Relaxed crystal structures

TiO(SO4) (Cc), relaxed in r2SCAN+rVV10:
{"group": "Cc", "cell": {"a": 7.355, "b": 7.098, "c": 7.239, "beta": 119.63}, "sites": [["Ti", "4a", 0, 0.5095, 0.015], ["S", "4a", 0.0006, 0.1128, 0.241], ["O", "4a", 0.1846, -0.0095, 0.3268], ["O", "4a", 0.8147, -0.0079, 0.1477], ["O", "4a", -0.0049, 0.2336, 0.0709], ["O", "4a", 1.0069, 0.2274, 0.4147], ["O", "4a", 0.0005, 0.5726, 0.2397]]}

TiB2O5 (Amm2), relaxed in r2SCAN+rVV10:
{"group": "Amm2", "cell": {"a": 3.078, "b": 12.841, "c": 4.21}, "sites": [["Ti", "2a", 0, 0, 0.69], ["O", "2a", 0, 0, 0.3007], ["O", "4e", 0.5, 0.1008, 0.7735], ["B", "4e", 0.5, 0.1992, 0.8953], ["O", "4e", 0.5, 0.212, 0.2165]]}

TiB2O5 (C2), relaxed in r2SCAN+rVV10:
{"group": "C2", "cell": {"a": 12.922, "b": 4.017, "c": 3.082, "beta": 95.57}, "sites": [["Ti", "2a", 0, 0.69, 0], ["O", "2a", 0, 0.2775, 0], ["O", "4c", 0.1008, 0.7652, 0.5442], ["B", "4c", 0.1993, 0.8807, 0.5235], ["O", "4c", 0.2254, 0.1961, 0.6565]]}

ScB3O6 (Ibam), relaxed in r2SCAN+rVV10:
{"group": "Ibam", "cell": {"a": 5.705, "b": 8.245, "c": 7.507}, "sites": [["Sc", "4a", 0, 0, 0.25], ["B", "4b", 0.5, 0, 0.25], ["B", "8j", 0.135, 0.3078, 0], ["O", "8j", 0.0791, 0.1509, 0], ["O", "16k", 0.1654, 0.3965, 0.1556]]}

AlB3O6 (Iba2), relaxed in r2SCAN+rVV10:
{"group": "Iba2", "cell": {"a": 5.372, "b": 8.603, "c": 7.931}, "sites": [["Al", "4a", 0, 0, 0], ["B", "4b", 0, 0.5, 0.1415], ["B", "8c", 0.1351, 0.3204, 0.3852], ["O", "8c", 0.0998, 0.1685, 0.4015], ["O", "8c", 0.147, 0.3911, 0.2318], ["O", "8c", 0.1873, 0.4171, 0.5303]]}

BiB3O6 (C2), relaxed in r2SCAN+rVV10:
{"group": "C2", "cell": {"a": 7.453, "b": 4.362, "c": 6.418, "beta": 93.35}, "sites": [["Bi", "2b", 0, 0.19, 0.5], ["B", "2a", 0, 0.1053, 0], ["B", "4c", 0.2979, 0.2346, 0.195], ["O", "4c", 0.1462, 0.3031, 0.0749], ["O", "4c", 0.4503, 0.4103, 0.1747], ["O", "4c", 0.2964, 0.057, 0.3713]]}

LiBO2 (C2), relaxed in r2SCAN+rVV10:
{"group": "C2", "cell": {"a": 7.512, "b": 4.5, "c": 5.606, "beta": 94.47}, "sites": [["Li", "2b", 0, 0.13, 0.5], ["Li", "4c", 0.1547, 0.5987, 0.3095], ["B", "2a", 0, 0.0237, 0], ["B", "4c", 0.3058, 0.1316, 0.2207], ["O", "4c", 0.147, 0.2162, 0.093], ["O", "4c", 0.4494, 0.3299, 0.2007], ["O", "4c", 0.3195, -0.0863, 0.3821]]}

LiBO2 (C2), relaxed in r2SCAN:
{"group": "C2", "cell": {"a": 7.529, "b": 4.519, "c": 5.64, "beta": 94.57}, "sites": [["Li", "2b", 0, 0.13, 0.5], ["Li", "4c", 0.1547, 0.5972, 0.3105], ["B", "2a", 0, 0.0187, 0], ["B", "4c", 0.3055, 0.1284, 0.2201], ["O", "4c", 0.1467, 0.2106, 0.093], ["O", "4c", 0.4488, 0.3258, 0.1994], ["O", "4c", 0.3195, -0.0875, 0.3817]]}

LuB3O6 (Ibam), relaxed in r2SCAN+rVV10:
{"group": "Ibam", "cell": {"a": 5.931, "b": 8.29, "c": 7.656}, "sites": [["Lu", "4a", 0, 0, 0.25], ["B", "4b", 0.5, 0, 0.25], ["B", "8j", 0.1249, 0.3115, 0], ["O", "8j", 0.0719, 0.1552, 0], ["O", "16k", 0.1571, 0.3981, 0.1533]]}
